Relaxed structures from a DFT study of an adlayer of CH3 on Ni-terminated δ-Ni2Si(100) (axes b < a < c)

They can include metastable forms and reference structures, such as a clean host or a free molecule. Learned potentials proposed many of the starting structures, and made any amorphous part.

A slab (C8H24Ni48Si24), relaxed in rev-vdW-DF2 with the first 32 atoms held:
104
Lattice="10.2355 0 0 -0.551 10.2207 0 0 0 22.5" pbc="T T F"
Ni 0.311 1.679 6
Ni 7.85 4.234 6
Ni 5.154 6.789 6
Ni 2.457 9.344 6
Ni 4.737 0.949 6.646
Ni 2.041 3.504 6.646
Ni 9.58 6.059 6.646
Ni 6.883 8.614 6.646
Si 9.008 0.055 6.872
Si 6.311 2.61 6.872
Si 3.615 5.165 6.872
Si 0.918 7.72 6.872
Si 2.542 1.332 7.232
Si -0.155 3.887 7.232
Si 7.384 6.443 7.232
Si 4.687 8.998 7.232
Ni 8.507 2.226 7.459
Ni 5.81 4.782 7.459
Ni 3.114 7.337 7.459
Ni 0.417 9.892 7.459
Ni 6.777 0.401 8.104
Ni 4.081 2.956 8.104
Ni 1.384 5.511 8.104
Ni 8.923 8.067 8.104
Ni 0.762 2.154 8.508
Ni 8.3 4.709 8.508
Ni 5.604 7.264 8.508
Ni 2.907 9.819 8.508
Ni 9.268 0.329 9.154
Ni 6.571 2.884 9.154
Ni 3.874 5.439 9.154
Ni 1.178 7.994 9.154
Si 4.987 1.214 9.364
Si 2.291 3.769 9.364
Si 9.829 6.324 9.364
Si 7.133 8.879 9.364
Si 8.742 2.475 9.786
Si 6.047 5.03 9.783
Si 3.349 7.585 9.786
Si 0.653 10.141 9.783
Ni 2.778 1.584 9.978
Ni 0.081 4.139 9.974
Ni 7.62 6.695 9.978
Ni 4.923 9.249 9.974
Ni 7.197 0.843 10.554
Ni 4.499 3.399 10.559
Ni 1.803 5.954 10.554
Ni 9.342 8.51 10.559
Ni 0.374 1.74 10.98
Ni 7.91 4.296 10.982
Ni 5.216 6.851 10.98
Ni 2.517 9.407 10.982
Ni 4.702 0.922 11.621
Ni 2 3.482 11.621
Ni 9.545 6.032 11.621
Ni 6.842 8.592 11.621
Si 6.252 2.549 12.093
Si 3.552 5.103 12.097
Si 0.859 7.66 12.093
Si 8.395 10.213 12.096
Ni 8.5 2.214 12.219
Ni 5.793 4.763 12.217
Ni 3.107 7.324 12.219
Ni 0.4 9.873 12.217
Si 2.549 1.355 12.402
Si -0.141 3.917 12.398
Si 7.391 6.465 12.401
Si 4.701 9.027 12.398
Ni 4.086 2.98 12.95
Ni 8.929 8.09 12.95
Ni 6.802 0.451 12.957
Ni 1.409 5.561 12.957
C 1.842 0.602 14.053
H 8.685 2.31 14.099
C 9.407 3.175 14.062
H 5.943 4.862 14.083
C 6.685 5.712 14.053
H 3.291 7.42 14.099
C 4.014 8.285 14.062
H 0.55 9.972 14.083
H 2.711 0.241 14.619
H 1.366 1.422 14.603
H 0.051 2.838 14.627
H 8.916 3.992 14.605
H 7.553 5.352 14.619
H 6.208 6.533 14.603
H 4.893 7.948 14.626
H 3.523 9.102 14.605
C 6.79 0.581 14.902
C 3.957 2.915 14.89
C 1.394 5.691 14.902
C 8.799 8.027 14.89
H 6.766 1.638 15.207
H 4.327 1.941 15.241
H 2.916 3.063 15.21
H 1.376 6.748 15.208
H 9.168 7.052 15.241
H 7.758 8.175 15.21
H 5.912 0.07 15.325
H 7.708 0.105 15.277
H 4.581 3.716 15.319
H 0.513 5.186 15.324
H 2.31 5.21 15.278
H 9.423 8.827 15.319

A slab (C9H27Ni48Si24), relaxed in rev-vdW-DF2 with the first 32 atoms held:
108
Lattice="10.2355 0 0 -0.551 10.2207 0 0 0 22.5" pbc="T T F"
Ni 0.311 1.679 6
Ni 7.85 4.234 6
Ni 5.154 6.789 6
Ni 2.457 9.344 6
Ni 4.737 0.949 6.646
Ni 2.041 3.504 6.646
Ni 9.58 6.059 6.646
Ni 6.883 8.614 6.646
Si 9.008 0.055 6.872
Si 6.311 2.61 6.872
Si 3.615 5.165 6.872
Si 0.918 7.72 6.872
Si 2.542 1.332 7.232
Si -0.155 3.887 7.232
Si 7.384 6.443 7.232
Si 4.687 8.998 7.232
Ni 8.507 2.226 7.459
Ni 5.81 4.782 7.459
Ni 3.114 7.337 7.459
Ni 0.417 9.892 7.459
Ni 6.777 0.401 8.104
Ni 4.081 2.956 8.104
Ni 1.384 5.511 8.104
Ni 8.923 8.067 8.104
Ni 0.762 2.154 8.508
Ni 8.3 4.709 8.508
Ni 5.604 7.264 8.508
Ni 2.907 9.819 8.508
Ni 9.268 0.329 9.154
Ni 6.571 2.884 9.154
Ni 3.874 5.439 9.154
Ni 1.178 7.994 9.154
Si 4.982 1.218 9.338
Si 9.818 6.324 9.349
Si 7.131 8.877 9.335
Si 2.284 3.762 9.355
Si 8.737 2.467 9.789
Si 6.063 5.047 9.773
Si 3.354 7.588 9.761
Si 0.67 10.149 9.779
Ni 4.928 9.264 9.943
Ni 2.776 1.585 9.993
Ni 0.071 4.142 9.953
Ni 7.62 6.701 10.001
Ni 4.521 3.399 10.525
Ni 1.786 5.958 10.54
Ni 9.347 8.526 10.541
Ni 7.188 0.844 10.58
Ni 0.386 1.769 10.966
Ni 7.941 4.281 11
Ni 5.185 6.882 11.01
Ni 2.542 9.35 11.028
Ni 4.701 0.943 11.583
Ni 1.979 3.541 11.619
Ni 9.555 6.082 11.619
Ni 6.82 8.643 11.584
Si 3.581 5.146 11.918
Si 0.883 7.733 11.991
Si 6.256 2.566 12.061
Si 8.38 10.218 12.057
Ni 8.513 2.191 12.245
Ni 5.807 4.775 12.179
Ni 0.395 9.923 12.194
Ni 3.074 7.294 12.334
Si 2.557 1.392 12.407
Si -0.146 3.959 12.381
Si 7.396 6.5 12.379
Si 4.642 9.02 12.357
Ni 4.045 3.035 12.898
Ni 8.914 8.175 12.952
Ni 6.766 0.57 13.079
Ni 1.3 5.688 13.055
C 1.934 0.511 14.038
H 9.13 2.044 14.047
C 9.61 3.052 14.037
H 5.94 4.885 14.024
C 6.747 5.681 14.02
H 0.566 9.955 14.063
C 3.14 6.63 14.243
C 5.109 9.137 14.25
H 4.221 6.491 14.365
H 2.818 0.012 14.459
H 0.366 2.872 14.477
H 7.608 5.213 14.516
H 5.253 8.088 14.533
H 2.708 5.698 14.648
H 6.073 9.605 14.566
H 1.586 1.3 14.718
H 6.949 2.741 14.717
H 9.025 3.696 14.701
H 6.352 6.483 14.659
C 6.832 1.652 14.761
C 3.705 3.087 14.817
C 0.37 5.8 14.788
H 9.513 5.805 14.784
C 8.64 8.594 14.842
H 2.781 7.467 14.86
H 4.307 9.576 14.86
H 8.518 9.669 15.043
H 2.677 3.402 15.053
H 5.869 1.425 15.237
H 0.729 6.737 15.233
H 3.886 2.1 15.266
H 4.408 3.817 15.252
H 7.778 8.057 15.267
H 9.559 8.245 15.34
H 7.655 1.231 15.361
H 0.74 4.946 15.379

A slab (C9H27Ni48Si24), relaxed in rev-vdW-DF2 with the first 32 atoms held:
108
Lattice="10.2355 0 0 -0.551 10.2207 0 0 0 22.5" pbc="T T F"
Ni 0.311 1.679 6
Ni 7.85 4.234 6
Ni 5.154 6.789 6
Ni 2.457 9.344 6
Ni 4.737 0.949 6.646
Ni 2.041 3.504 6.646
Ni 9.58 6.059 6.646
Ni 6.883 8.614 6.646
Si 9.008 0.055 6.872
Si 6.311 2.61 6.872
Si 3.615 5.165 6.872
Si 0.918 7.72 6.872
Si 2.542 1.332 7.232
Si -0.155 3.887 7.232
Si 7.384 6.443 7.232
Si 4.687 8.998 7.232
Ni 8.507 2.226 7.459
Ni 5.81 4.782 7.459
Ni 3.114 7.337 7.459
Ni 0.417 9.892 7.459
Ni 6.777 0.401 8.104
Ni 4.081 2.956 8.104
Ni 1.384 5.511 8.104
Ni 8.923 8.067 8.104
Ni 0.762 2.154 8.508
Ni 8.3 4.709 8.508
Ni 5.604 7.264 8.508
Ni 2.907 9.819 8.508
Ni 9.268 0.329 9.154
Ni 6.571 2.884 9.154
Ni 3.874 5.439 9.154
Ni 1.178 7.994 9.154
Si 4.983 1.228 9.347
Si 9.834 6.32 9.331
Si 7.13 8.877 9.352
Si 2.296 3.766 9.472
Si 8.745 2.474 9.795
Si 6.007 5.05 9.796
Si 3.372 7.551 9.757
Si 0.67 10.151 9.782
Ni 7.636 6.701 9.927
Ni 4.928 9.269 9.923
Ni 2.787 1.568 10.027
Ni 0.057 4.127 9.99
Ni 7.201 0.847 10.547
Ni 1.714 5.915 10.509
Ni 9.346 8.524 10.535
Ni 4.493 3.367 10.558
Ni 0.443 1.815 11.001
Ni 7.818 4.312 11.005
Ni 5.316 6.947 10.976
Ni 2.563 9.298 11.027
Ni 4.766 0.871 11.596
Ni 9.51 6.075 11.575
Ni 6.856 8.678 11.628
Ni 2.123 3.601 11.769
Si 6.274 2.633 12.028
Si 0.959 7.693 11.991
Si 8.967 0.024 12.085
Ni 3.209 7.035 12.076
Ni 8.532 2.242 12.201
Ni 5.586 4.848 12.22
Ni 0.414 9.898 12.166
Si 7.357 6.482 12.334
Si 2.59 1.343 12.407
Si -0.122 3.96 12.376
Si 4.638 8.925 12.374
Ni 1.288 5.652 12.949
Ni 8.94 8.125 12.915
Ni 6.859 0.556 12.996
Ni 4.176 2.859 12.972
Si 3.482 5.049 13.33
C 1.855 0.523 14.02
C 9.485 3.155 14.024
C 6.859 5.749 14.041
H 0.507 9.943 14.014
H 8.834 2.249 14.059
H 6.233 4.82 14.066
C 4.304 8.745 14.265
H 3.355 8.201 14.404
H 2.698 0.065 14.55
H 0.173 2.854 14.537
H 7.807 5.461 14.519
H 1.429 1.337 14.622
H 8.965 3.913 14.62
H 6.36 6.511 14.65
C 0.763 5.71 14.835
H 5.113 8.184 14.753
C 8.614 8.338 14.818
H 4.211 9.724 14.752
C 7.244 0.876 14.878
C 4.199 2.412 14.877
H 9.909 5.793 14.91
H 4.442 1.352 15.012
H 7.55 8.448 15.061
H 8.287 0.695 15.169
H 6.943 1.89 15.177
C 3.764 5.413 15.201
H 9.156 9.214 15.209
H 4.985 3.018 15.349
H 1.224 6.607 15.274
H 9.016 7.428 15.29
H 6.61 0.139 15.396
H 3.234 2.628 15.358
H 1.094 4.815 15.378
H 3.5 6.449 15.443
H 4.799 5.231 15.511
H 3.118 4.755 15.795

A slab (C9H27Ni48Si24), relaxed in rev-vdW-DF2 with the first 32 atoms held:
108
Lattice="10.2355 0 0 -0.551 10.2207 0 0 0 22.5" pbc="T T F"
Ni 0.311 1.679 6
Ni 7.85 4.234 6
Ni 5.154 6.789 6
Ni 2.457 9.344 6
Ni 4.737 0.949 6.646
Ni 2.041 3.504 6.646
Ni 9.58 6.059 6.646
Ni 6.883 8.614 6.646
Si 9.008 0.055 6.872
Si 6.311 2.61 6.872
Si 3.615 5.165 6.872
Si 0.918 7.72 6.872
Si 2.542 1.332 7.232
Si -0.155 3.887 7.232
Si 7.384 6.443 7.232
Si 4.687 8.998 7.232
Ni 8.507 2.226 7.459
Ni 5.81 4.782 7.459
Ni 3.114 7.337 7.459
Ni 0.417 9.892 7.459
Ni 6.777 0.401 8.104
Ni 4.081 2.956 8.104
Ni 1.384 5.511 8.104
Ni 8.923 8.067 8.104
Ni 0.762 2.154 8.508
Ni 8.3 4.709 8.508
Ni 5.604 7.264 8.508
Ni 2.907 9.819 8.508
Ni 9.268 0.329 9.154
Ni 6.571 2.884 9.154
Ni 3.874 5.439 9.154
Ni 1.178 7.994 9.154
Si 2.286 3.783 9.348
Si 7.137 8.875 9.331
Si 4.985 1.212 9.353
Si 9.835 6.321 9.473
Si 8.76 2.484 9.782
Si 6.048 5.029 9.794
Si 3.309 7.604 9.796
Si 0.675 10.105 9.758
Ni 2.781 1.603 9.923
Ni 4.939 9.256 9.927
Ni 0.09 4.123 10.027
Ni 7.596 6.681 9.99
Ni 7.2 0.858 10.536
Ni 4.503 3.401 10.546
Ni 9.252 8.47 10.509
Ni 1.795 5.923 10.559
Ni 0.416 1.631 11.027
Ni 7.981 4.368 11.002
Ni 5.121 6.867 11.004
Ni 2.618 9.501 10.975
Ni 4.71 1.011 11.628
Ni 2.068 3.423 11.596
Ni 6.813 8.627 11.574
Ni 9.661 6.153 11.77
Si 9.048 0.026 11.993
Si 3.575 5.185 12.025
Si 6.269 2.578 12.087
Ni 0.512 9.588 12.078
Ni 8.502 2.231 12.168
Ni 5.832 4.796 12.199
Ni 2.889 7.402 12.221
Si 4.66 9.036 12.333
Si 2.492 1.257 12.374
Si -0.108 3.896 12.408
Si 7.416 6.512 12.377
Ni 6.795 0.455 12.915
Ni 8.825 8.203 12.949
Ni 4.16 3.106 12.993
Ni 1.479 5.411 12.972
Si 0.784 7.6 13.329
H 8.595 2.276 14.016
C 9.393 3.075 14.021
C 6.776 5.709 14.022
C 4.154 8.3 14.036
H 6.104 4.817 14.054
H 3.526 7.37 14.06
C 2.152 1.073 14.264
H 1.204 0.529 14.401
H 0.001 2.617 14.549
H 7.69 5.39 14.539
H 5.099 8.009 14.516
H 8.969 3.89 14.623
H 6.267 6.476 14.617
H 3.654 9.062 14.644
H 2.961 0.512 14.753
C 6.47 0.657 14.819
H 2.059 2.052 14.752
C 8.302 8.253 14.835
C 4.553 3.408 14.877
C 1.507 4.96 14.876
H 7.213 8.339 14.91
H 1.751 3.9 15.01
H 5.407 0.773 15.062
H 7.018 1.527 15.214
H 5.599 3.24 15.162
H 4.239 4.415 15.185
C 1.065 7.961 15.201
H 2.295 5.567 15.346
H 8.765 9.147 15.279
H 6.314 9.963 15.287
H 3.931 2.658 15.392
H 0.544 5.176 15.36
H 8.631 7.355 15.375
H 0.803 8.997 15.445
H 2.099 7.775 15.512
H 0.417 7.303 15.794

A slab (C10H30Ni48Si24), relaxed in rev-vdW-DF2 with the first 32 atoms held:
112
Lattice="10.2355 0 0 -0.551 10.2207 0 0 0 22.5" pbc="T T F"
Ni 0.311 1.679 6
Ni 7.85 4.234 6
Ni 5.154 6.789 6
Ni 2.457 9.344 6
Ni 4.737 0.949 6.646
Ni 2.041 3.504 6.646
Ni 9.58 6.059 6.646
Ni 6.883 8.614 6.646
Si 9.008 0.055 6.872
Si 6.311 2.61 6.872
Si 3.615 5.165 6.872
Si 0.918 7.72 6.872
Si 2.542 1.332 7.232
Si -0.155 3.887 7.232
Si 7.384 6.443 7.232
Si 4.687 8.998 7.232
Ni 8.507 2.226 7.459
Ni 5.81 4.782 7.459
Ni 3.114 7.337 7.459
Ni 0.417 9.892 7.459
Ni 6.777 0.401 8.104
Ni 4.081 2.956 8.104
Ni 1.384 5.511 8.104
Ni 8.923 8.067 8.104
Ni 0.762 2.154 8.508
Ni 8.3 4.709 8.508
Ni 5.604 7.264 8.508
Ni 2.907 9.819 8.508
Ni 9.268 0.329 9.154
Ni 6.571 2.884 9.154
Ni 3.874 5.439 9.154
Ni 1.178 7.994 9.154
Si 4.988 1.216 9.27
Si 2.281 3.775 9.319
Si 7.131 8.866 9.307
Si 9.815 6.315 9.351
Si 8.758 2.479 9.779
Si 6.052 5.041 9.783
Si 3.357 7.599 9.776
Si 0.676 10.148 9.768
Ni 2.8 1.61 9.911
Ni 4.941 9.273 9.927
Ni 0.077 4.139 9.974
Ni 7.612 6.691 9.998
Ni 7.202 0.86 10.557
Ni 4.5 3.413 10.556
Ni 1.797 5.949 10.555
Ni 9.331 8.516 10.556
Ni 0.422 1.722 10.989
Ni 7.94 4.29 10.985
Ni 5.193 6.876 11.024
Ni 2.53 9.42 11.041
Ni 4.736 0.998 11.501
Ni 2.01 3.543 11.578
Ni 9.535 6.1 11.632
Ni 6.856 8.655 11.563
Si 8.962 0.042 11.945
Si 0.887 7.726 11.876
Si 6.289 2.573 12.019
Si 3.574 5.129 11.992
Ni 8.542 2.222 12.208
Ni 5.82 4.765 12.191
Si 2.544 1.379 12.273
Ni 3.086 7.307 12.271
Si 4.666 9.04 12.269
Ni 0.394 9.882 12.26
Si -0.096 4.013 12.399
Si 7.425 6.57 12.403
Ni 4.085 3.099 13.025
Ni 6.807 0.571 13.055
Ni 1.316 5.811 13.144
Ni 8.891 8.344 13.155
H 9.184 1.967 13.937
H 6.353 4.582 13.935
C 9.689 2.966 13.985
C 6.828 5.599 13.98
H 0.975 9.867 13.956
H 3.668 7.265 14.051
C 3.085 1.327 14.167
C 5.099 9.133 14.169
H 3.244 0.252 14.322
C 2.629 6.925 14.299
C -0.008 9.417 14.278
H 0.455 2.715 14.366
H 5.292 8.081 14.41
H 4.049 1.776 14.483
H 7.773 5.392 14.502
H 6.039 9.625 14.514
H 6.183 6.202 14.627
H 7.067 2.687 14.748
H 9.139 3.552 14.728
C 6.908 1.603 14.766
H 2.301 1.694 14.844
C 4.143 4.015 14.786
H 4.386 5.078 14.809
H 2.106 7.766 14.766
H 4.284 9.511 14.799
H -0.534 10.196 14.842
H 9.574 5.45 14.853
C 0.415 5.626 14.901
H 2.806 6.139 15.038
H 7.081 7.774 15.006
C 8.106 8.131 14.975
H 0.316 8.615 14.953
H 3.145 3.859 15.224
H 7.732 1.141 15.337
H 5.959 1.395 15.284
H 4.899 3.473 15.377
H 0.908 4.775 15.399
H 0.59 6.531 15.495
H 8.751 7.408 15.495
H 8.15 9.091 15.505

A slab (C10H30Ni48Si24), relaxed in rev-vdW-DF2 with the first 32 atoms held:
112
Lattice="10.2355 0 0 -0.551 10.2207 0 0 0 22.5" pbc="T T F"
Ni 0.311 1.679 6
Ni 7.85 4.234 6
Ni 5.154 6.789 6
Ni 2.457 9.344 6
Ni 4.737 0.949 6.646
Ni 2.041 3.504 6.646
Ni 9.58 6.059 6.646
Ni 6.883 8.614 6.646
Si 9.008 0.055 6.872
Si 6.311 2.61 6.872
Si 3.615 5.165 6.872
Si 0.918 7.72 6.872
Si 2.542 1.332 7.232
Si -0.155 3.887 7.232
Si 7.384 6.443 7.232
Si 4.687 8.998 7.232
Ni 8.507 2.226 7.459
Ni 5.81 4.782 7.459
Ni 3.114 7.337 7.459
Ni 0.417 9.892 7.459
Ni 6.777 0.401 8.104
Ni 4.081 2.956 8.104
Ni 1.384 5.511 8.104
Ni 8.923 8.067 8.104
Ni 0.762 2.154 8.508
Ni 8.3 4.709 8.508
Ni 5.604 7.264 8.508
Ni 2.907 9.819 8.508
Ni 9.268 0.329 9.154
Ni 6.571 2.884 9.154
Ni 3.874 5.439 9.154
Ni 1.178 7.994 9.154
Si 4.979 1.205 9.347
Si 2.297 3.765 9.326
Si 9.829 6.328 9.296
Si 7.119 8.877 9.307
Si 8.75 2.496 9.773
Si 6.065 5.036 9.76
Si 3.353 7.583 9.794
Si 0.654 10.148 9.769
Ni 0.103 4.162 9.919
Ni 7.627 6.704 9.944
Ni 2.786 1.588 9.972
Ni 4.911 9.236 9.996
Ni 7.184 0.848 10.54
Ni 4.515 3.424 10.548
Ni 9.349 8.484 10.549
Ni 1.808 5.951 10.576
Ni 0.385 1.782 10.97
Ni 7.908 4.291 11.048
Ni 5.228 6.769 11.046
Ni 2.509 9.446 10.987
Ni 9.576 6.05 11.528
Ni 4.735 0.979 11.622
Ni 2.054 3.514 11.571
Ni 6.852 8.613 11.559
Si 8.396 10.205 11.873
Si 6.317 2.603 11.956
Si 3.6 5.136 12.104
Si 0.836 7.658 12.084
Ni 8.548 2.18 12.231
Ni 3.078 7.35 12.184
Ni 0.367 9.878 12.168
Si -0.129 3.916 12.281
Si 7.36 6.473 12.319
Si 2.571 1.377 12.373
Ni 5.811 4.728 12.394
Si 4.753 9.133 12.388
Ni 4.07 3 13.007
Ni 8.975 8.094 13.042
Ni 6.857 0.63 13.126
Ni 1.504 5.556 13.077
C 1.653 0.713 13.948
H 9.344 1.946 13.864
H 3.18 7.538 13.946
C 3.895 8.402 13.948
H 0.285 10.167 13.951
C 8.375 1.487 14.231
C -0.208 4.353 14.193
C 7.345 7.095 14.226
C 6.113 4.281 14.323
H 6.254 7.026 14.326
H 1.165 1.597 14.375
H 8.943 4.323 14.367
H 3.314 9.214 14.398
H 7.185 4.469 14.45
H 0.094 5.366 14.525
H 7.572 8.143 14.511
H 2.402 0.331 14.655
H 5.914 3.27 14.691
H 4.675 8.08 14.651
H 8.736 0.595 14.765
H 0.286 3.614 14.84
C -0.252 8.137 14.774
H 0.828 8.317 14.787
H 7.939 2.203 14.933
C 3.491 2.816 14.867
H 5.535 4.999 14.921
C 2.372 5.772 14.859
H 3.467 5.803 14.894
H 7.821 6.411 14.937
H 5.031 0.31 14.958
C 6.118 0.393 14.957
H 2.413 2.891 15.026
H 3.856 1.86 15.267
H 1.967 6.679 15.331
H 9.78 7.178 15.271
H 9.491 8.941 15.349
H 3.981 3.641 15.397
H 2.039 4.893 15.425
H 6.013 9.7 15.382
H 6.392 1.242 15.594

A slab (C10H30Ni48Si24), relaxed in rev-vdW-DF2 with the first 32 atoms held:
112
Lattice="10.2355 0 0 -0.551 10.2207 0 0 0 22.5" pbc="T T F"
Ni 0.311 1.679 6
Ni 7.85 4.234 6
Ni 5.154 6.789 6
Ni 2.457 9.344 6
Ni 4.737 0.949 6.646
Ni 2.041 3.504 6.646
Ni 9.58 6.059 6.646
Ni 6.883 8.614 6.646
Si 9.008 0.055 6.872
Si 6.311 2.61 6.872
Si 3.615 5.165 6.872
Si 0.918 7.72 6.872
Si 2.542 1.332 7.232
Si -0.155 3.887 7.232
Si 7.384 6.443 7.232
Si 4.687 8.998 7.232
Ni 8.507 2.226 7.459
Ni 5.81 4.782 7.459
Ni 3.114 7.337 7.459
Ni 0.417 9.892 7.459
Ni 6.777 0.401 8.104
Ni 4.081 2.956 8.104
Ni 1.384 5.511 8.104
Ni 8.923 8.067 8.104
Ni 0.762 2.154 8.508
Ni 8.3 4.709 8.508
Ni 5.604 7.264 8.508
Ni 2.907 9.819 8.508
Ni 9.268 0.329 9.154
Ni 6.571 2.884 9.154
Ni 3.874 5.439 9.154
Ni 1.178 7.994 9.154
Si 4.979 1.205 9.347
Si 2.297 3.765 9.326
Si 9.829 6.328 9.297
Si 7.119 8.877 9.307
Si 8.75 2.497 9.773
Si 6.065 5.036 9.76
Si 3.353 7.583 9.794
Si 0.654 10.148 9.769
Ni 0.104 4.162 9.919
Ni 7.627 6.705 9.944
Ni 2.786 1.588 9.972
Ni 4.911 9.236 9.997
Ni 7.185 0.848 10.54
Ni 4.516 3.424 10.548
Ni 9.35 8.484 10.549
Ni 1.808 5.95 10.577
Ni 0.386 1.782 10.97
Ni 7.909 4.291 11.047
Ni 5.228 6.77 11.047
Ni 2.509 9.445 10.986
Ni 9.576 6.05 11.529
Ni 4.736 0.978 11.622
Ni 2.054 3.514 11.572
Ni 6.853 8.613 11.56
Si 8.397 10.206 11.873
Si 6.317 2.602 11.955
Si 3.601 5.136 12.104
Si 0.836 7.658 12.085
Ni 8.548 2.181 12.231
Ni 3.078 7.35 12.184
Ni 0.368 9.878 12.168
Si -0.129 3.916 12.282
Si 7.361 6.473 12.319
Si 2.571 1.377 12.374
Ni 5.812 4.728 12.393
Si 4.754 9.133 12.389
Ni 4.071 2.999 13.007
Ni 8.975 8.094 13.042
Ni 6.858 0.629 13.125
Ni 1.506 5.556 13.077
C 1.655 0.712 13.949
H 9.347 1.944 13.86
H 3.179 7.54 13.945
C 3.893 8.404 13.948
H 0.287 10.165 13.952
C 8.379 1.486 14.229
C -0.203 4.354 14.194
C 7.343 7.094 14.225
C 6.119 4.277 14.32
H 6.252 7.026 14.326
H 1.167 1.595 14.377
H 8.948 4.327 14.371
H 7.191 4.463 14.445
H 3.311 9.217 14.395
H 0.102 5.367 14.525
H 7.571 8.142 14.51
H 2.405 0.329 14.653
H 5.92 3.265 14.687
H 4.671 8.082 14.654
H 8.739 0.594 14.762
H 0.29 3.614 14.84
C -0.251 8.134 14.774
H 0.829 8.314 14.788
H 7.944 2.202 14.932
C 3.496 2.813 14.867
H 5.543 4.994 14.921
C 2.377 5.77 14.858
H 3.473 5.804 14.89
H 7.818 6.41 14.937
H 5.036 0.303 14.963
C 6.122 0.393 14.957
H 2.418 2.887 15.028
H 3.862 1.856 15.265
H 1.97 6.675 15.333
H 9.781 7.173 15.269
H 3.987 3.638 15.397
H 2.049 4.889 15.422
H 9.491 8.937 15.351
H 6.023 9.702 15.381
H 6.394 1.245 15.591

A slab (C10H30Ni48Si24), relaxed in rev-vdW-DF2 with the first 32 atoms held:
112
Lattice="10.2355 0 0 -0.551 10.2207 0 0 0 22.5" pbc="T T F"
Ni 0.311 1.679 6
Ni 7.85 4.234 6
Ni 5.154 6.789 6
Ni 2.457 9.344 6
Ni 4.737 0.949 6.646
Ni 2.041 3.504 6.646
Ni 9.58 6.059 6.646
Ni 6.883 8.614 6.646
Si 9.008 0.055 6.872
Si 6.311 2.61 6.872
Si 3.615 5.165 6.872
Si 0.918 7.72 6.872
Si 2.542 1.332 7.232
Si -0.155 3.887 7.232
Si 7.384 6.443 7.232
Si 4.687 8.998 7.232
Ni 8.507 2.226 7.459
Ni 5.81 4.782 7.459
Ni 3.114 7.337 7.459
Ni 0.417 9.892 7.459
Ni 6.777 0.401 8.104
Ni 4.081 2.956 8.104
Ni 1.384 5.511 8.104
Ni 8.923 8.067 8.104
Ni 0.762 2.154 8.508
Ni 8.3 4.709 8.508
Ni 5.604 7.264 8.508
Ni 2.907 9.819 8.508
Ni 9.268 0.329 9.154
Ni 6.571 2.884 9.154
Ni 3.874 5.439 9.154
Ni 1.178 7.994 9.154
Si 7.136 8.879 9.311
Si 4.979 1.214 9.353
Si 2.301 3.778 9.364
Si 9.843 6.326 9.451
Si 8.743 2.494 9.772
Si 6.048 5.02 9.794
Si 3.31 7.58 9.806
Si 0.668 10.102 9.797
Ni 2.771 1.585 9.948
Ni 4.925 9.243 9.923
Ni 0.1 4.133 9.982
Ni 7.616 6.703 9.951
Ni 7.168 0.85 10.518
Ni 9.32 8.497 10.545
Ni 4.502 3.374 10.622
Ni 1.802 5.92 10.569
Ni 0.374 1.682 10.976
Ni 8.015 4.408 10.968
Ni 5.14 6.835 11.008
Ni 2.575 9.436 10.981
Ni 6.819 8.604 11.546
Ni 4.712 0.926 11.63
Ni 2.034 3.442 11.612
Ni 9.66 6.167 11.734
Si 8.997 0.025 11.932
Si 3.585 5.124 12.041
Ni 8.461 2.247 12.127
Si 6.211 2.502 12.135
Ni 5.847 4.722 12.182
Ni 0.453 9.728 12.207
Si 7.403 6.49 12.32
Ni 2.936 7.343 12.254
Si 4.674 8.988 12.316
Si 2.565 1.348 12.351
Si -0.145 3.901 12.377
Ni 6.897 0.413 12.928
Ni 8.813 8.176 12.945
Ni 1.423 5.416 12.964
Ni 4.167 2.978 13.236
Si 0.804 7.615 13.299
H 0.746 0.09 13.931
H 8.466 2.32 13.947
C 1.69 0.711 13.95
C 9.275 3.101 13.961
H 6.36 4.626 13.961
C 6.846 5.636 13.956
C 4.227 8.279 14.046
H 3.563 7.373 14.078
H 1.358 1.647 14.419
H 8.834 3.926 14.53
H 4.106 5.362 14.526
H 7.805 5.457 14.456
H 5.176 7.948 14.493
H 2.401 0.204 14.602
H 4.405 0.752 14.579
H 10.072 2.641 14.554
H 6.228 6.292 14.576
H 3.763 9.042 14.682
C 7.204 0.605 14.847
C 4.188 4.297 14.784
C 8.358 8.083 14.844
C 4.268 1.8 14.851
C 1.15 4.988 14.857
H 1.344 3.919 15.013
H 7.275 8.205 14.961
H 8.25 0.374 15.083
H 6.97 1.617 15.204
H 0.147 5.233 15.231
C 1.095 7.956 15.183
H 5.115 4.144 15.348
H 8.677 7.142 15.311
H 8.866 8.92 15.343
H 3.354 1.934 15.442
H 5.123 2.124 15.448
H 3.341 4.02 15.413
H 1.898 5.572 15.407
H 5.995 10.106 15.358
H 2.139 7.795 15.477
H 0.801 8.968 15.477
H 0.479 7.261 15.762
